Relaxed surfaces of As13Zr12 (P-3m1)

Miller indices refer to the conventional cell with roughly a = 3.8 Å, c = 41.1 Å. A slab's termination, or an adsorbate's site, needn't be the most stable one. Unless it was free, the lattice is the bulk crystal's, which may come from another functional.

A (0001) slab (13 As and 12 Zr atoms), relaxed in r2SCAN:
25
Lattice="3.8352 0 0 -1.9176 3.3214 0 0 0 53.6264" pbc="T T F"
As 0 0 7.517
Zr 1.918 1.107 8.893
As 0 2.214 10.718
Zr 1.918 1.107 12.381
As 0 0 13.922
Zr 0 2.214 15.443
As 1.918 1.107 17.154
Zr 0 2.214 18.87
As 0 0 20.372
Zr 1.918 1.107 21.876
As 0 2.214 23.593
Zr 1.918 1.107 25.308
As 0 0 26.813
Zr 0 2.214 28.318
As 1.918 1.107 30.033
Zr 0 2.214 31.75
As 0 0 33.255
Zr 1.918 1.107 34.757
As 0 2.214 36.473
Zr 1.918 1.107 38.184
As 0 0 39.704
Zr 0 2.214 41.245
As 1.918 1.107 42.908
Zr 0 2.214 44.734
As 0 0 46.109

A (10-10) slab (52 As and 48 Zr atoms), relaxed in r2SCAN:
100
Lattice="3.8352 0 0 0 41.0875 0 0 0 29.3927" pbc="T T F"
As 1.918 9.65 7.671
As 1.918 24.983 7.711
As 1.918 37.838 7.714
Zr 0 8.056 8.802
Zr 0 11.251 8.794
Zr 0 23.37 8.79
Zr 0 26.569 8.834
Zr 0 36.247 8.848
Zr 0 39.435 8.836
As 1.918 6.295 9.533
As 1.918 13.01 9.524
As 1.918 0.116 9.555
As 1.918 19.269 9.613
As 1.918 28.332 9.585
As 1.918 34.483 9.578
As 1.918 21.692 9.653
Zr 0 1.381 10.928
Zr 0 5.04 10.913
As 0 9.659 10.916
Zr 0 14.299 10.886
Zr 0 18.006 10.93
As 0 24.963 10.94
Zr 0 29.585 10.972
Zr 0 33.229 10.961
As 0 37.85 10.962
As 1.918 3.214 11.827
As 1.918 16.137 11.762
Zr 1.918 7.901 11.892
Zr 1.918 11.419 11.885
Zr 1.918 26.704 11.935
As 1.918 31.407 11.882
Zr 1.918 36.092 11.937
Zr 1.918 39.615 11.927
Zr 1.918 23.232 12.015
As 0 12.869 13.039
As 0 6.466 13.062
As 0 19.334 13.1
As 0 21.774 13.09
As 0 28.152 13.121
As 0 34.659 13.109
As 0 41.058 13.087
Zr 1.918 1.534 14.109
Zr 1.918 4.91 14.095
As 1.918 9.669 14.106
Zr 1.918 14.426 14.062
Zr 1.918 17.805 14.144
Zr 1.918 33.102 14.142
As 1.918 24.99 14.177
Zr 1.918 29.727 14.153
As 1.918 37.861 14.151
As 0 3.227 15.242
Zr 0 11.36 15.24
As 0 16.098 15.216
Zr 0 23.282 15.249
Zr 0 7.986 15.25
Zr 0 26.662 15.33
As 0 31.419 15.287
Zr 0 36.178 15.298
Zr 0 39.553 15.284
As 1.918 0.03 16.306
As 1.918 6.429 16.283
As 1.918 12.936 16.271
As 1.918 19.314 16.303
As 1.918 21.753 16.292
As 1.918 34.621 16.33
As 1.918 28.218 16.354
Zr 0 17.856 17.377
Zr 0 1.472 17.466
Zr 0 4.996 17.456
As 0 9.68 17.511
Zr 0 14.384 17.458
Zr 0 29.668 17.508
Zr 0 33.186 17.501
As 0 24.95 17.63
As 0 37.874 17.565
As 1.918 3.238 18.431
Zr 1.918 7.859 18.432
Zr 1.918 11.503 18.42
As 1.918 16.124 18.453
Zr 1.918 23.081 18.462
Zr 1.918 26.788 18.507
As 1.918 31.429 18.477
Zr 1.918 36.048 18.48
Zr 1.918 39.707 18.465
As 0 19.396 19.74
As 0 6.604 19.814
As 0 12.756 19.808
As 0 21.818 19.78
As 0 40.971 19.837
As 0 28.078 19.869
As 0 34.792 19.86
Zr 1.918 4.84 20.545
Zr 1.918 1.652 20.557
Zr 1.918 14.518 20.559
Zr 1.918 17.718 20.602
Zr 1.918 29.837 20.599
Zr 1.918 33.031 20.591
As 0 3.25 21.679
As 0 16.105 21.681
As 0 31.437 21.722

A (01-12) slab (52 As and 48 Zr atoms), relaxed in r2SCAN:
100
Lattice="3.8352 0 0 0 41.621 0 0 0 32.2921" pbc="T T F"
As 1.918 9.753 7.695
As 1.918 16.658 8.397
Zr 0 11.496 8.566
Zr 0 8.37 9.099
As 1.918 13.281 9.093
Zr 0 18.157 9.693
As 1.918 38.667 9.744
Zr 0 15.002 9.978
As 1.918 6.749 10.087
Zr 0 40.417 10.609
As 0 10.292 10.935
As 1.918 0.654 11.051
As 1.918 16.817 11.068
Zr 0 37.268 11.109
As 0 20.144 11.351
Zr 0 5.725 11.641
As 1.918 26.004 11.649
Zr 1.918 12.165 11.663
As 1.918 35.638 12.102
Zr 0 2.116 12.214
Zr 1.918 8.706 12.155
As 0 13.849 12.466
Zr 0 27.712 12.57
As 1.918 4.063 12.823
Zr 1.918 18.947 12.767
Zr 0 24.562 12.962
As 0 39.175 12.953
As 1.918 29.55 13.065
Zr 1.918 15.485 13.397
As 0 7.472 13.543
Zr 1.918 41.067 13.638
Zr 0 34.605 13.658
As 1.918 10.795 14.088
As 1.918 23.121 14.107
As 0 17.369 14.217
Zr 0 31.029 14.199
Zr 1.918 37.587 14.187
As 0 1.05 14.561
Zr 1.918 6.087 14.804
As 1.918 20.73 14.763
Zr 0 12.657 14.929
As 0 26.422 14.903
As 1.918 32.947 14.856
Zr 1.918 2.753 15.332
Zr 0 9.306 15.478
Zr 1.918 28.287 15.644
As 0 36.348 15.561
As 1.918 14.334 15.773
Zr 0 19.442 16.061
As 1.918 39.672 16.1
As 0 4.599 16.192
Zr 1.918 24.83 16.231
As 0 29.938 16.519
Zr 0 15.984 16.648
As 1.918 7.924 16.731
Zr 1.918 34.965 16.814
Zr 0 41.518 16.96
As 0 11.324 17.436
As 1.918 17.849 17.39
Zr 1.918 31.615 17.363
As 0 23.541 17.529
Zr 0 38.184 17.489
As 1.918 1.6 17.731
Zr 0 6.685 18.105
Zr 1.918 13.243 18.093
As 1.918 26.903 18.075
As 0 21.15 18.185
As 0 33.477 18.204
Zr 1.918 9.667 18.634
Zr 0 3.205 18.655
As 1.918 36.8 18.749
Zr 0 28.787 18.895
As 0 14.721 19.228
As 1.918 5.097 19.34
Zr 1.918 19.709 19.33
Zr 0 25.324 19.525
As 0 40.209 19.469
Zr 1.918 16.56 19.722
As 1.918 30.423 19.826
Zr 1.918 0.534 20.078
Zr 0 35.566 20.137
As 0 8.634 20.19
As 0 18.268 20.643
Zr 0 32.106 20.629
Zr 1.918 38.546 20.651
As 1.918 24.127 20.941
As 0 1.996 21.241
Zr 1.918 7.004 21.183
As 0 27.455 21.224
As 1.918 33.979 21.357
Zr 1.918 3.854 21.683
As 0 37.522 22.205
Zr 1.918 29.269 22.314
As 0 5.604 22.548
Zr 1.918 26.115 22.599
As 0 30.991 23.199
Zr 1.918 35.901 23.193
Zr 1.918 32.775 23.726
As 0 27.614 23.895
As 0 34.518 24.597
